Relaxed structures from a DFT study of hexafluoroacetylacetone (enol) adsorbed on a free sheet of graphene

They can include metastable forms and reference structures, such as a clean host or a free molecule. Learned potentials proposed many of the starting structures, and made any amorphous part.

A slab (C55F6H2O2), relaxed in r2SCAN+rVV10 with the first atom held:
65
Lattice="12.2736 0 0 -6.1368 10.6293 0 0 0 21" pbc="T T F"
C 0 0 5.001
C 2.455 0 5.001
C 4.91 0 4.988
C 7.364 0 4.969
C 9.819 -0.001 4.982
C 0.001 1.417 4.99
C 2.455 1.417 4.996
C 4.91 1.417 4.994
C 7.364 1.417 4.981
C 9.819 1.416 4.985
C -1.227 2.126 4.985
C 1.228 2.126 4.988
C 3.682 2.126 4.997
C 6.137 2.126 4.993
C 8.591 2.126 4.988
C -1.227 3.543 4.981
C 1.229 3.543 4.979
C 3.682 3.543 4.996
C 6.137 3.543 5.004
C 8.592 3.543 4.997
C -2.455 4.252 4.988
C 0.001 4.252 4.973
C 2.455 4.252 4.984
C 4.91 4.252 5.003
C 7.364 4.252 5.005
C -2.454 5.669 4.986
C 0.001 5.67 4.964
C 2.455 5.669 4.98
C 4.91 5.669 5.003
C 7.364 5.669 5.007
C -3.682 6.378 4.999
C -1.227 6.378 4.97
C 1.228 6.378 4.968
C 3.682 6.377 4.992
C 6.137 6.378 5.007
C -3.682 7.795 5
C -1.227 7.795 4.977
C 1.228 7.795 4.971
C 3.682 7.795 4.989
C 6.137 7.795 5.006
C -4.909 8.504 5.006
C -2.454 8.503 4.991
C 0 8.503 4.973
C 2.455 8.504 4.976
C 4.909 8.503 4.999
C -4.909 9.921 5.005
C -2.454 9.921 4.995
C 0.001 9.921 4.975
C 2.455 9.92 4.971
C 4.909 9.921 4.995
F 8.177 0.329 7.878
F 1.182 5.003 7.918
F -0.873 5.695 7.992
H -0.588 1.183 8.096
O 0.351 2.468 8.093
O 10.758 0.785 8.189
F 7.682 2.414 8.213
C 9.96 1.81 8.323
C 10.373 3.111 8.34
C -0.499 3.352 8.254
H 9.664 3.916 8.451
C -0.004 4.794 8.479
C 8.511 1.423 8.562
F 0.11 5.013 9.801
F 8.322 1.167 9.867

A slab (C55F6H2O2), relaxed in r2SCAN+rVV10 with the first atom held:
65
Lattice="12.2736 0 0 -6.1368 10.6293 0 0 0 21" pbc="T T F"
C 0 0 5.001
C 2.455 0 5.01
C 4.909 0.001 5.029
C 7.364 0.001 5.027
C 9.818 0 5.01
C 0 1.418 4.998
C 2.455 1.417 5.008
C 4.909 1.418 5.022
C 7.364 1.418 5.021
C 9.818 1.418 5.007
C -1.228 2.127 5.006
C 1.227 2.126 5.007
C 3.682 2.127 5.015
C 6.136 2.126 5.025
C 8.591 2.127 5.015
C -1.228 3.544 5.023
C 1.227 3.544 5.021
C 3.682 3.543 5.023
C 6.136 3.543 5.029
C 8.591 3.543 5.024
C -2.455 4.252 5.03
C 0 4.253 5.03
C 2.454 4.252 5.027
C 4.909 4.252 5.031
C 7.364 4.252 5.032
C -2.455 5.67 5.039
C 0 5.67 5.041
C 2.454 5.669 5.037
C 4.909 5.669 5.036
C 7.364 5.669 5.037
C -3.683 6.378 5.039
C -1.228 6.378 5.043
C 1.227 6.378 5.042
C 3.682 6.378 5.038
C 6.136 6.378 5.037
C -3.682 7.796 5.035
C -1.228 7.796 5.042
C 1.227 7.796 5.042
C 3.682 7.795 5.034
C 6.137 7.796 5.03
C -4.91 8.504 5.025
C -2.455 8.504 5.035
C 0 8.504 5.041
C 2.454 8.504 5.035
C 4.909 8.504 5.025
C -4.909 9.921 5.008
C -2.455 9.921 5.026
C 0 9.922 5.035
C 2.454 9.921 5.025
C 4.909 9.921 5.008
F 8.699 0.942 7.954
F 3.492 0.988 8.009
F 2.42 2.876 7.993
F 9.696 2.861 8.136
H 5.779 9.947 8.165
O -4.949 10.29 8.165
O 4.816 10.258 8.247
C 1.134 0.888 8.314
C 11.026 0.927 8.365
C -0.079 1.633 8.386
C 2.46 1.645 8.528
H -0.08 2.707 8.479
C 9.678 1.597 8.576
F 2.671 1.784 9.849
F 9.389 1.622 9.888

A slab (C55F6H2O2), relaxed in r2SCAN+rVV10 with the first atom held:
65
Lattice="12.2736 0 0 -6.1368 10.6293 0 0 0 21" pbc="T T F"
C 0 0 5.001
C 2.455 0 4.996
C 4.909 0 4.98
C 7.365 0.001 4.969
C 9.82 0.001 4.974
C 0 1.417 4.996
C 2.455 1.417 5.001
C 4.91 1.417 4.992
C 7.365 1.418 4.975
C 9.819 1.417 4.971
C -1.227 2.126 4.983
C 1.227 2.126 5
C 3.682 2.126 5
C 6.138 2.126 4.989
C 8.592 2.126 4.973
C -1.227 3.543 4.982
C 1.228 3.543 4.995
C 3.683 3.543 5.003
C 6.138 3.543 4.995
C 8.592 3.543 4.981
C -2.454 4.252 4.979
C 0 4.252 4.985
C 2.455 4.252 4.999
C 4.91 4.252 5.002
C 7.365 4.252 4.99
C -2.454 5.669 4.974
C 0 5.669 4.974
C 2.455 5.669 4.995
C 4.91 5.669 5.003
C 7.365 5.669 4.993
C -3.682 6.378 4.983
C -1.227 6.377 4.966
C 1.227 6.377 4.981
C 3.682 6.378 4.999
C 6.137 6.378 5
C -3.682 7.795 4.984
C -1.228 7.795 4.965
C 1.228 7.794 4.974
C 3.683 7.795 4.995
C 6.137 7.795 5.001
C -4.909 8.504 4.996
C -2.455 8.504 4.974
C 0 8.504 4.965
C 2.455 8.503 4.981
C 4.91 8.504 4.998
C -4.909 9.921 5
C -2.455 9.921 4.982
C 0 9.921 4.969
C 2.455 9.921 4.973
C 4.909 9.921 4.992
F -2.32 7.172 7.879
F 9.296 0.988 7.98
F 3.52 9.478 8.014
F -0.337 6.332 8.146
H -0.874 10.485 8.117
O 6.666 0.571 8.154
O -1.425 9.631 8.184
C -0.549 8.675 8.32
C 1.266 10.216 8.299
C 0.803 8.871 8.359
C -1.17 7.304 8.538
H 1.482 8.04 8.465
C 2.769 10.469 8.522
F -1.422 7.131 9.846
F 3.011 10.523 9.844
